Relaxed surfaces of SbThTe (P4/nmm)

Miller indices refer to the conventional cell with roughly a = 4.4 Å, c = 9.1 Å. A slab's termination, or an adsorbate's site, needn't be the most stable one. Unless it was free, the lattice is the bulk crystal's, which may come from another functional.

A (001) slab (4 Sb, 4 Te and 4 Th atoms), relaxed in r2SCAN+D4:
12
Lattice="4.4335 0 0 0 4.4335 0 0 0 31.506" pbc="T T F"
Te 3.325 3.325 7.704
Th 1.108 1.108 8.815
Sb 3.325 1.108 11.183
Sb 1.108 3.325 11.183
Th 3.325 3.325 13.594
Te 1.108 1.108 14.565
Te 3.325 3.325 16.941
Th 1.108 1.108 17.912
Sb 3.325 1.108 20.323
Sb 1.108 3.325 20.323
Th 3.325 3.325 22.691
Te 1.108 1.108 23.803
